Relaxed point defects in LuYO4 (Cm)

Each is one defect in a periodic cell, named by the atoms that it adds and removes. Nearby atoms may have rearranged, and its site needn't be the most stable one. Unless it was free, the lattice is the bulk crystal's, which may come from another functional.

O in place of one Lu atom (Lu10O45Y11, charge -4, atomic moments summing to 0.9 μB), loosely relaxed in r2SCAN:
66
Lattice="-0.6314 -7.2992 6.0705 -7.4013 0 6.0824 -2.7535 -9.1239 -6.0645" pbc="T T T"
O -2.707 -9.129 -3.576
Y -3.89 -7.304 -3.367
Y -3.964 -10.915 -3.317
O -4.687 -9.092 -1.97
O -1.28 -3.621 -1.908
O -2.645 -10.96 -1.307
O -6.017 -9.078 -1.297
O -2.632 -7.217 -1.311
Lu -3.368 -9.091 -0.055
Lu -3.351 -12.78 -0.001
Lu -6.784 -10.897 0.016
Lu -3.322 -5.391 -0.013
Lu -6.727 -7.279 0.059
O -4.607 -10.919 0.421
O -1.334 -1.853 0.433
O -4.719 -14.306 0.545
O -4.534 -7.246 0.473
O -1.164 -5.551 0.462
O -7.7 -9.077 0.614
O -1.965 -3.135 0.931
O -3.316 -9.153 2.128
O -3.36 -5.358 2.21
O -6.753 -14.613 2.284
O -3.292 -12.724 2.253
O -6.747 -10.979 2.275
O -6.679 -7.188 2.307
O -3.46 -1.668 2.299
Y -4.587 -10.91 2.713
Y -4.569 -3.555 2.738
Y -7.911 -12.775 2.812
Y -7.926 -9.088 2.817
Y -4.48 -7.285 2.797
Y -7.921 -5.416 2.787
Y -1.186 -5.413 2.78
O -5.062 -9.101 3.922
O -2.138 -7.24 3.88
O -5.298 -12.749 4.126
O -8.705 -10.981 4.149
O -8.696 -7.2 4.13
O -5.302 -5.39 4.119
O -1.936 -3.601 4.126
O -8.671 -14.522 4.187
O -5.335 -1.823 4.155
O -3.312 -11.019 4.608
O -10.048 -14.418 4.696
O -3.304 -3.599 4.693
O -6.681 -1.979 4.738
O -6.631 -12.749 4.781
O -3.286 -7.21 4.806
O -6.634 -5.443 4.778
O -6.859 -9.114 4.905
Lu -4.173 -9.108 5.946
Lu -7.417 -10.896 6.059
Lu -7.38 -7.327 6.062
Lu -3.983 -5.426 6.082
Lu -7.357 -3.67 6.093
O -5.292 -10.929 6.515
O -8.577 -12.753 6.572
O -8.666 -9.09 6.602
O -5.244 -7.246 6.553
O -5.187 -3.638 6.564
O -7.377 -10.881 8.309
O -7.396 -7.274 8.331
O -7.263 -3.616 8.351
Y -8.61 -9.069 8.906
Y -5.259 -7.233 8.903

O in place of one Y atom (Lu11O45Y10, charge +1, atomic moments summing to 1.8 μB), relaxed in r2SCAN:
66
Lattice="-0.6314 -7.2992 6.0705 -7.4013 0 6.0824 -2.7535 -9.1239 -6.0645" pbc="T T T"
O -3.011 -9.115 -3.904
Y -3.962 -10.943 -3.332
Y -3.993 -7.312 -3.326
O -4.715 -9.135 -1.876
O -1.328 -3.659 -1.94
O -2.638 -10.936 -1.342
O -2.615 -7.319 -1.348
O -6.053 -9.129 -1.245
Lu -6.677 -11.058 -0.142
Lu -3.379 -12.819 0.016
Lu -3.378 -9.128 0.028
Lu -3.384 -5.444 0.004
Lu -6.699 -7.242 0.051
O -4.645 -14.566 0.443
O -4.53 -7.285 0.429
O -1.237 -1.9 0.44
O -4.584 -10.988 0.489
O -1.229 -5.494 0.479
O -4.605 -3.656 0.481
O -7.923 -9.282 0.666
O -6.816 -10.772 2.128
O -7.815 -9.701 2.078
O -6.619 -7.082 2.166
O -3.373 -5.46 2.241
O -6.808 -14.59 2.267
O -3.388 -12.786 2.257
O -3.387 -9.132 2.26
O -6.771 -3.643 2.275
O -3.391 -1.835 2.267
Y -8.008 -12.776 2.788
Y -4.535 -10.933 2.78
Y -4.593 -7.272 2.778
Y -7.958 -5.509 2.753
Y -1.211 -5.484 2.799
Y -4.611 -3.667 2.769
O -5.386 -12.713 4.082
O -5.405 -9.134 4.142
O -1.982 -7.31 4.145
O -1.913 -3.652 4.133
O -5.337 -1.817 4.137
O -8.698 -14.625 4.193
O -8.722 -7.24 4.242
O -5.333 -5.454 4.174
O -8.734 -11.025 4.253
O -3.266 -3.713 4.719
O -10.031 -14.672 4.849
O -6.695 -12.731 4.776
O -3.302 -10.942 4.755
O -6.615 -9.138 4.836
O -3.311 -7.331 4.798
O -6.675 -5.499 4.79
O -6.66 -1.82 4.812
Lu -7.41 -10.933 6.118
Lu -4.013 -9.141 6.104
Lu -7.385 -7.307 6.116
Lu -0.72 -7.325 6.117
Lu -4.039 -5.494 6.081
Lu -7.388 -3.679 6.076
O -8.637 -12.743 6.523
O -8.622 -9.113 6.585
O -5.229 -7.324 6.569
O -5.201 -3.636 6.564
O -7.375 -3.676 8.335
O -7.393 -7.3 8.353
Y -8.606 -9.129 8.893
Y -5.225 -7.3 8.865

O in place of one Y atom (Lu11O45Y10, charge -1), loosely relaxed in r2SCAN:
66
Lattice="-0.6314 -7.2992 6.0705 -7.4013 0 6.0824 -2.7535 -9.1239 -6.0645" pbc="T T T"
O -3.018 -9.112 -3.901
Y -3.941 -10.942 -3.29
Y -3.939 -7.288 -3.269
O -4.761 -9.134 -1.889
O -1.296 -3.659 -1.934
O -2.699 -10.978 -1.277
O -2.682 -7.276 -1.275
O -6.096 -9.117 -1.244
Lu -6.698 -11.037 -0.144
Lu -3.368 -12.777 0.01
Lu -3.348 -9.12 -0.022
Lu -3.354 -5.485 -0.001
Lu -6.715 -7.248 0.082
O -4.565 -7.305 0.45
O -1.248 -1.906 0.447
O -4.628 -14.551 0.454
O -4.631 -10.966 0.491
O -1.202 -5.477 0.489
O -4.586 -3.698 0.489
O -7.961 -9.263 0.629
O -7.959 -9.815 2.023
O -6.824 -10.751 2.116
O -3.403 -12.73 2.247
O -3.354 -9.133 2.237
O -6.631 -7.113 2.197
O -6.776 -14.557 2.29
O -3.352 -5.495 2.254
O -6.764 -3.652 2.258
O -3.397 -1.833 2.274
Y -4.605 -3.688 2.748
Y -8.019 -12.737 2.827
Y -4.557 -10.884 2.79
Y -4.603 -7.307 2.802
Y -7.981 -5.538 2.788
Y -1.192 -5.5 2.784
O -5.377 -12.689 4.09
O -1.953 -7.316 4.13
O -1.926 -3.666 4.128
O -5.344 -1.819 4.115
O -8.707 -14.622 4.194
O -8.751 -11.08 4.228
O -5.287 -9.132 4.155
O -8.748 -7.21 4.177
O -5.287 -5.45 4.184
O -3.278 -10.969 4.75
O -3.279 -3.701 4.718
O -10.043 -14.666 4.85
O -6.687 -12.754 4.779
O -3.27 -7.306 4.816
O -6.643 -5.475 4.778
O -6.663 -1.816 4.806
O -6.549 -9.147 4.915
Lu -7.395 -7.339 6.012
Lu -7.407 -10.925 6.056
Lu -4.055 -9.15 6.076
Lu -0.75 -7.323 6.116
Lu -4.016 -5.469 6.103
Lu -7.386 -3.678 6.082
O -8.638 -12.772 6.55
O -8.617 -9.124 6.572
O -5.203 -7.275 6.57
O -5.203 -3.617 6.575
O -7.381 -7.312 8.323
O -7.38 -3.681 8.336
Y -5.215 -7.275 8.845
Y -8.586 -9.139 8.862

O in place of one Y atom (Lu11O45Y10, charge -3), loosely relaxed in r2SCAN:
66
Lattice="-0.6314 -7.2992 6.0705 -7.4013 0 6.0824 -2.7535 -9.1239 -6.0645" pbc="T T T"
Lu -2.748 -9.065 -6.005
O -2.996 -9.039 -3.881
Y -3.963 -10.853 -3.286
Y -4.005 -7.218 -3.29
O -1.346 -3.639 -1.961
O -4.727 -9.061 -1.926
O -2.685 -10.934 -1.301
O -6.073 -9.096 -1.294
O -2.683 -7.212 -1.298
Lu -3.438 -12.678 0.011
Lu -6.8 -10.899 0.011
Lu -3.355 -9.054 -0.037
Lu -6.814 -7.308 0.068
Lu -3.389 -5.479 0.058
O -8.016 -9.113 0.281
O -4.573 -10.776 0.438
O -4.659 -14.483 0.459
O -4.595 -7.292 0.486
O -1.237 -5.477 0.521
O -4.601 -3.661 0.519
O -1.273 -1.81 0.456
O -6.108 -12.208 1.828
O -3.368 -12.716 2.243
O -6.665 -7.11 2.202
O -6.844 -14.647 2.298
O -6.753 -10.912 2.264
O -3.351 -9.081 2.26
O -3.395 -5.467 2.304
O -3.429 -1.797 2.272
Y -8.068 -12.746 2.805
Y -4.542 -10.912 2.809
Y -4.641 -7.299 2.806
Y -7.987 -5.524 2.769
Y -1.235 -5.451 2.812
Y -4.632 -3.647 2.788
O -8.792 -14.536 4.128
O -2.005 -3.593 4.134
O -5.396 -1.844 4.132
O -8.745 -11.02 4.171
O -5.295 -9.12 4.165
O -1.971 -7.272 4.17
O -8.729 -7.158 4.209
O -5.332 -5.433 4.191
O -5.294 -12.723 4.277
O -10.119 -14.522 4.792
O -6.693 -12.756 4.762
O -3.289 -10.949 4.81
O -3.311 -7.241 4.813
O -6.697 -5.457 4.766
O -3.349 -3.596 4.764
O -6.736 -1.814 4.767
O -6.561 -9.12 4.928
Lu -7.42 -10.929 6.027
Lu -7.409 -7.306 6.032
Lu -4.071 -9.087 6.091
Lu -4.058 -5.388 6.132
Lu -7.497 -3.635 6.078
O -8.68 -12.746 6.528
O -5.403 -3.613 6.517
O -8.611 -9.105 6.567
O -5.25 -7.241 6.573
O -7.419 -10.933 8.318
O -7.428 -7.283 8.339
O -7.488 -3.62 8.332
Y -8.617 -9.108 8.86
Y -5.273 -7.28 8.892

O in place of one Y atom (Lu11O45Y10, charge -5, atomic moments summing to 1.8 μB), loosely relaxed in r2SCAN:
66
Lattice="-0.6314 -7.2992 6.0705 -7.4013 0 6.0824 -2.7535 -9.1239 -6.0645" pbc="T T T"
O -3.021 -9.045 -3.932
Y -3.948 -10.871 -3.321
Y -3.999 -7.233 -3.31
O -1.127 -3.635 -2.141
O -4.72 -9.072 -1.931
O -2.693 -10.936 -1.314
O -6.061 -9.092 -1.27
O -2.693 -7.202 -1.31
Lu -3.442 -12.668 0.021
Lu -6.799 -10.903 0.038
Lu -3.384 -9.049 -0.017
Lu -6.8 -7.3 0.101
Lu -3.399 -5.449 0.06
O -8.024 -9.095 0.273
O -4.661 -14.464 0.449
O -4.567 -10.789 0.435
O -1.262 -1.814 0.44
O -4.592 -7.296 0.499
O -1.245 -5.503 0.52
O -4.695 -3.683 0.562
O -6.076 -12.207 1.851
O -3.36 -12.748 2.244
O -6.608 -7.063 2.223
O -6.836 -14.648 2.291
O -6.705 -10.909 2.304
O -3.382 -9.085 2.264
O -3.389 -5.437 2.303
O -3.403 -1.799 2.259
Y -8.069 -12.746 2.772
Y -7.97 -5.474 2.784
Y -1.224 -5.494 2.817
Y -4.627 -3.63 2.781
Y -4.457 -10.937 2.926
Y -4.578 -7.278 2.888
O -1.731 -7.278 4.01
O -8.772 -14.521 4.125
O -8.758 -11.035 4.147
O -5.359 -9.12 4.141
O -1.997 -3.597 4.14
O -5.34 -1.841 4.148
O -8.737 -7.15 4.195
O -5.348 -5.366 4.182
O -5.326 -12.811 4.288
O -10.092 -14.464 4.799
O -6.725 -12.776 4.761
O -6.689 -5.499 4.786
O -3.34 -3.595 4.778
O -6.675 -1.815 4.784
O -6.604 -9.123 4.927
O -3.507 -10.94 5
O -3.559 -7.238 4.972
Lu -7.44 -10.925 6.031
Lu -7.426 -7.317 6.042
Lu -0.678 -7.245 6.032
Lu -7.562 -3.643 5.982
Lu -4.074 -9.083 6.059
Lu -4.072 -5.431 6.112
O -8.683 -12.744 6.54
O -5.421 -3.604 6.514
O -8.652 -9.105 6.563
O -5.33 -7.24 6.646
O -7.361 -10.909 8.252
O -7.362 -7.287 8.28
O -7.486 -3.627 8.313
Y -8.622 -9.098 8.889
Y -5.262 -7.288 8.892

O in place of one Y atom (Lu11O45Y10, charge +2, atomic moments summing to 0.9 μB), relaxed in r2SCAN:
66
Lattice="-0.6314 -7.2992 6.0705 -7.4013 0 6.0824 -2.7535 -9.1239 -6.0645" pbc="T T T"
O -2.993 -9.121 -3.885
Y -3.971 -10.952 -3.347
Y -4.012 -7.323 -3.335
O -4.696 -9.142 -1.876
O -1.35 -3.657 -1.943
O -2.6 -10.894 -1.381
O -2.591 -7.346 -1.377
O -6.025 -9.134 -1.233
Lu -6.663 -11.064 -0.136
Lu -3.396 -12.846 0.02
Lu -6.697 -7.244 0.044
Lu -3.401 -5.417 0.012
Lu -3.38 -9.124 0.057
Lu -0.071 -0.038 0.062
O -4.648 -14.586 0.446
O -4.517 -7.277 0.415
O -1.236 -1.902 0.445
O -4.556 -10.995 0.482
O -1.239 -5.499 0.471
O -7.908 -9.292 0.681
O -6.8 -10.778 2.135
O -7.792 -9.707 2.086
O -6.627 -7.083 2.159
O -3.378 -5.436 2.242
O -6.815 -14.607 2.256
O -3.383 -12.812 2.256
O -3.403 -9.123 2.268
O -6.777 -3.637 2.286
O -3.386 -1.829 2.268
Y -7.954 -5.502 2.746
Y -7.996 -12.8 2.77
Y -4.51 -10.958 2.772
Y -4.59 -7.247 2.763
Y -1.212 -5.481 2.808
Y -4.614 -3.649 2.787
O -5.4 -12.711 4.077
O -5.454 -9.133 4.104
O -1.901 -3.647 4.137
O -8.696 -14.631 4.199
O -8.736 -10.993 4.24
O -8.728 -7.263 4.234
O -1.993 -7.306 4.157
O -5.351 -5.456 4.175
O -5.334 -1.81 4.154
O -3.254 -3.718 4.724
O -6.707 -12.711 4.774
O -3.318 -10.925 4.761
O -6.613 -9.128 4.793
O -3.329 -7.343 4.791
O -6.691 -5.51 4.79
O -6.66 -1.82 4.818
O -10.026 -14.684 4.857
Lu -3.998 -9.132 6.122
Lu -4.045 -5.508 6.071
Lu -7.386 -3.677 6.07
Lu -7.404 -10.935 6.158
Lu -7.392 -7.292 6.155
O -8.647 -12.719 6.507
O -5.249 -10.925 6.552
O -8.615 -9.111 6.579
O -5.252 -7.344 6.563
O -5.196 -3.644 6.559
O -7.367 -3.68 8.333
O -7.399 -7.293 8.364
Y -8.616 -9.118 8.907
Y -5.232 -7.304 8.873

O in place of one Y atom (Lu11O45Y10, charge -2, atomic moments summing to 0.9 μB), loosely relaxed in r2SCAN:
66
Lattice="-0.6314 -7.2992 6.0705 -7.4013 0 6.0824 -2.7535 -9.1239 -6.0645" pbc="T T T"
Lu -2.735 -9.066 -6.008
O -2.986 -9.031 -3.885
Y -3.963 -10.849 -3.302
O -1.361 -3.638 -1.961
O -4.705 -9.054 -1.931
O -2.656 -10.932 -1.321
O -6.046 -9.095 -1.286
O -2.664 -7.216 -1.337
Lu -3.432 -12.696 0.01
Lu -6.794 -10.906 0.006
Lu -3.372 -9.063 -0.016
Lu -6.811 -7.311 0.06
Lu -3.406 -5.455 0.065
O -8 -9.113 0.27
O -4.668 -14.486 0.444
O -4.551 -10.795 0.437
O -4.578 -7.283 0.482
O -1.255 -5.479 0.519
O -4.612 -3.638 0.513
O -1.268 -1.807 0.455
O -6.089 -12.228 1.819
O -3.354 -12.738 2.245
O -6.663 -7.104 2.196
O -6.857 -14.655 2.28
O -6.738 -10.932 2.261
O -3.368 -9.08 2.268
O -3.407 -5.446 2.302
O -3.421 -1.796 2.269
Y -4.662 -14.522 2.74
Y -8.061 -12.763 2.782
Y -4.527 -10.932 2.803
Y -4.635 -7.283 2.796
Y -7.974 -5.51 2.751
Y -1.241 -5.441 2.821
Y -4.638 -3.632 2.8
O -8.784 -14.532 4.131
O -1.999 -3.586 4.136
O -5.396 -1.845 4.137
O -8.726 -11.025 4.197
O -5.354 -9.115 4.169
O -1.986 -7.268 4.173
O -8.728 -7.156 4.25
O -5.359 -5.438 4.184
O -5.29 -12.739 4.273
O -10.11 -14.524 4.793
O -6.681 -12.75 4.762
O -3.302 -10.935 4.814
O -3.327 -7.253 4.809
O -6.713 -5.471 4.779
O -3.343 -3.599 4.76
O -6.735 -1.814 4.771
O -6.596 -9.111 4.904
Lu -7.427 -10.934 6.06
Lu -4.047 -9.08 6.103
Lu -7.403 -7.289 6.097
Lu -4.071 -5.397 6.116
Lu -7.493 -3.632 6.077
O -8.67 -12.739 6.527
O -5.398 -3.621 6.509
O -8.619 -9.097 6.572
O -5.259 -7.266 6.576
O -7.43 -10.927 8.326
O -7.485 -3.616 8.33
O -7.432 -7.274 8.357
Y -8.629 -9.097 8.877
Y -5.275 -7.284 8.909

O in place of one Y atom (Lu11O45Y10, charge -4, atomic moments summing to 0.9 μB), loosely relaxed in r2SCAN:
66
Lattice="-0.6314 -7.2992 6.0705 -7.4013 0 6.0824 -2.7535 -9.1239 -6.0645" pbc="T T T"
Lu -2.741 -9.062 -6.004
O -2.996 -9.038 -3.881
Y -3.957 -10.864 -3.3
O -1.119 -3.641 -2.141
O -4.731 -9.066 -1.934
O -2.694 -10.939 -1.307
O -6.074 -9.095 -1.288
O -2.689 -7.203 -1.304
Lu -3.45 -12.677 0.021
Lu -6.786 -10.896 0.041
Lu -3.367 -9.054 -0.031
Lu -6.815 -7.293 0.072
Lu -3.392 -5.455 0.055
O -8.002 -9.101 0.302
O -4.562 -10.784 0.438
O -4.67 -14.49 0.456
O -4.606 -7.303 0.483
O -1.232 -5.495 0.523
O -1.263 -1.786 0.453
O -4.675 -3.678 0.572
O -6.08 -12.207 1.853
O -3.37 -12.746 2.243
O -6.649 -7.081 2.193
O -6.855 -14.64 2.29
O -6.705 -10.907 2.305
O -3.365 -9.075 2.259
O -3.382 -5.46 2.305
O -3.418 -1.807 2.268
Y -4.644 -14.521 2.776
Y -8.078 -12.737 2.775
Y -4.635 -7.289 2.795
Y -7.985 -5.489 2.775
Y -1.224 -5.454 2.8
Y -4.632 -3.647 2.794
Y -4.462 -10.932 2.921
O -8.797 -14.534 4.117
O -8.762 -11.025 4.146
O -2.004 -3.599 4.138
O -5.369 -1.828 4.146
O -5.321 -9.069 4.158
O -1.968 -7.269 4.173
O -8.728 -7.142 4.22
O -5.313 -5.44 4.188
O -5.325 -12.798 4.289
O -10.12 -14.522 4.791
O -6.727 -12.773 4.753
O -3.313 -7.247 4.814
O -6.67 -5.509 4.773
O -3.343 -3.591 4.783
O -6.709 -1.753 4.773
O -6.575 -9.115 4.931
O -3.494 -10.945 4.997
Lu -7.431 -10.931 6.021
Lu -7.411 -7.311 6.041
Lu -7.566 -3.632 5.974
Lu -4.072 -9.123 6.078
Lu -4.074 -5.391 6.128
O -8.698 -12.741 6.524
O -5.423 -3.6 6.501
O -8.629 -9.105 6.561
O -5.252 -7.243 6.578
O -7.365 -10.919 8.25
O -7.414 -7.282 8.341
O -7.502 -3.622 8.313
Y -8.617 -9.138 8.866
Y -5.267 -7.287 8.884

O in place of one Y atom (Lu11O45Y10, charge -6, atomic moments summing to 0.9 μB), loosely relaxed in r2SCAN:
66
Lattice="-0.6314 -7.2992 6.0705 -7.4013 0 6.0824 -2.7535 -9.1239 -6.0645" pbc="T T T"
O -3.023 -9.058 -3.931
Y -3.958 -10.888 -3.329
Y -3.987 -7.233 -3.316
O -4.724 -9.07 -1.94
O -2.698 -10.933 -1.324
O -6.063 -9.078 -1.273
O -2.693 -7.196 -1.322
Lu -3.444 -12.659 0.026
Lu -6.797 -10.898 0.044
Lu -3.388 -9.041 -0.014
Lu -3.405 -5.394 0.029
Lu -6.8 -7.281 0.118
O -8.01 -9.077 0.305
O -4.58 -10.784 0.404
O -1.266 -1.825 0.441
O -4.661 -14.462 0.451
O -4.59 -7.295 0.502
O -1.247 -5.5 0.518
O -4.729 -3.716 0.626
O -6.078 -12.201 1.854
O -3.356 -12.731 2.248
O -6.588 -7.015 2.223
O -6.831 -14.653 2.283
O -6.72 -10.911 2.311
O -3.382 -9.099 2.267
O -3.375 -5.427 2.306
O -3.407 -1.813 2.261
Y -8.076 -12.757 2.766
Y -1.221 -5.502 2.812
Y -7.955 -5.413 2.81
Y -4.651 -3.635 2.781
Y -4.558 -7.263 2.876
Y -4.467 -10.931 2.979
O -1.732 -7.278 4.017
O -8.305 -3.636 3.961
O -8.776 -14.531 4.126
O -8.766 -11.032 4.128
O -5.395 -9.055 4.098
O -1.996 -3.603 4.147
O -8.73 -7.143 4.193
O -5.339 -5.373 4.181
O -5.328 -1.821 4.158
O -5.356 -12.893 4.278
O -10.094 -14.468 4.803
O -6.749 -12.794 4.757
O -6.658 -5.567 4.813
O -3.34 -3.599 4.787
O -6.644 -1.75 4.828
O -6.603 -9.121 4.934
O -3.661 -10.936 4.959
O -3.559 -7.257 4.984
Lu -7.563 -3.65 5.941
Lu -7.434 -10.925 6.022
Lu -4.094 -9.15 6.024
Lu -0.673 -7.238 6.036
Lu -7.432 -7.326 6.056
Lu -4.078 -5.447 6.108
O -8.694 -12.734 6.532
O -5.415 -3.61 6.509
O -8.666 -9.102 6.553
O -5.331 -7.255 6.654
O -7.348 -10.874 8.166
O -7.36 -7.295 8.29
O -7.485 -3.633 8.335
Y -8.616 -9.145 8.924
Y -5.26 -7.293 8.882
